Relaxed crystal structures

FeOF (P42/m), relaxed in r2SCAN+U:
{"group": "P4_2/m", "cell": {"a": 6.567, "c": 3.038}, "sites": [["Fe", "4j", 0.2267, 0.2371, 0], ["O", "4j", 0.2596, 0.9515, 0], ["F", "4j", 0.2638, 0.5537, 0]]}

CuFeO3 (C2/m), relaxed in r2SCAN+U:
{"group": "C2/m", "cell": {"a": 5.288, "b": 8.916, "c": 5.285, "beta": 115.04}, "sites": [["Cu", "4g", 0, 0.1492, 0], ["Fe", "4h", 0, 0.3348, 0.5], ["O", "4i", 0.2272, 0, 0.255], ["O", "8j", 0.1913, 0.292, 0.2533]]}
